Relaxed surfaces of ReGa5Ti2 (P4/mmm)

Miller indices refer to the conventional cell with roughly a = 5.5 Å, c = 3.9 Å. A slab's termination, or an adsorbate's site, needn't be the most stable one. Unless it was free, the lattice is the bulk crystal's, which may come from another functional.

A (201) slab (20 Ga, 4 Re and 8 Ti atoms), relaxed in RPBE:
32
Lattice="5.5882 0 0 0 9.8918 0 0 0 21.7237" pbc="T T F"
Ga 1.338 0.901 7.11
Ga 4.25 0.901 7.11
Ga 2.794 8.387 7.104
Ga 1.327 5.605 7.248
Ga 4.262 5.605 7.248
Re 0 3.185 7.492
Ti 2.794 3.207 7.649
Ti 0 8.128 7.626
Ti 0 1.879 9.609
Ti 2.794 6.774 9.556
Ga 1.347 4.35 9.662
Ga 4.241 4.35 9.662
Re 0 6.722 9.672
Ga 2.794 1.597 9.754
Ga 1.347 9.19 9.781
Ga 4.241 9.19 9.781
Ga 1.347 7.648 11.942
Ga 4.241 7.648 11.942
Ga 2.794 5.349 11.969
Re 0 0.223 12.051
Ga 1.347 2.595 12.061
Ga 4.241 2.595 12.061
Ti 0 5.066 12.115
Ti 2.794 0.172 12.168
Ti 2.794 3.738 14.075
Ti 0 8.709 14.097
Re 0 3.76 14.232
Ga 1.327 1.34 14.476
Ga 4.262 1.34 14.476
Ga 1.338 6.044 14.614
Ga 4.25 6.044 14.614
Ga 2.794 8.45 14.62

A (201) slab with H added as an adsorbate (20 Ga, 1 H, 4 Re and 8 Ti atoms), relaxed in RPBE with the first 16 atoms held:
33
Lattice="5.5882 0 0 0 9.8918 0 0 0 21.7237" pbc="T T F"
Ga 1.338 0.901 5.86
Ga 4.25 0.901 5.86
Ga 2.794 8.387 5.854
Ga 1.327 5.605 5.998
Ga 4.262 5.605 5.998
Re 0 3.185 6.242
Ti 2.794 3.207 6.399
Ti 0 8.128 6.376
Ti 2.794 6.774 8.306
Ti 0 1.879 8.359
Ga 1.347 4.35 8.412
Ga 4.241 4.35 8.412
Re 0 6.722 8.422
Ga 2.794 1.597 8.504
Ga 1.347 9.19 8.531
Ga 4.241 9.19 8.531
Ga 2.733 5.336 10.711
Ga 1.333 7.648 10.701
Ga 4.223 7.654 10.686
Re 5.571 0.221 10.793
Ga 1.321 2.612 10.848
Ga 4.225 2.594 10.828
Ti 2.765 0.185 10.877
Ti 5.519 5.078 10.863
Ti 2.802 3.78 12.858
Ti 5.582 8.712 12.855
Re 5.518 3.768 13.044
Ga 1.338 1.342 13.248
Ga 4.276 1.26 13.174
Ga 4.224 6.181 13.218
Ga 1.324 6.052 13.392
Ga 2.746 8.537 13.432
H 4.223 3.794 14.249

A (201) slab with H added as an adsorbate (20 Ga, 1 H, 4 Re and 8 Ti atoms), relaxed in RPBE with the first 16 atoms held:
33
Lattice="5.5882 0 0 0 9.8918 0 0 0 21.7237" pbc="T T F"
Ga 1.338 0.901 5.86
Ga 4.25 0.901 5.86
Ga 2.794 8.387 5.854
Ga 1.327 5.605 5.998
Ga 4.262 5.605 5.998
Re 0 3.185 6.242
Ti 2.794 3.207 6.399
Ti 0 8.128 6.376
Ti 2.794 6.774 8.306
Ti 0 1.879 8.359
Ga 1.347 4.35 8.412
Ga 4.241 4.35 8.412
Re 0 6.722 8.422
Ga 2.794 1.597 8.504
Ga 1.347 9.19 8.531
Ga 4.241 9.19 8.531
Ga 2.794 5.333 10.718
Ga 1.357 7.646 10.698
Ga 4.231 7.646 10.698
Re 0 0.209 10.804
Ga 1.34 2.602 10.817
Ga 4.248 2.602 10.817
Ti 0 5.128 10.827
Ti 2.794 0.18 10.909
Ti 2.794 3.732 12.842
Ti 0 8.676 12.851
Re 0 3.722 13.107
Ga 1.316 1.309 13.21
Ga 4.272 1.309 13.21
Ga 1.355 6.055 13.3
Ga 4.234 6.055 13.3
Ga 2.794 8.485 13.418
H 0 4.153 14.75
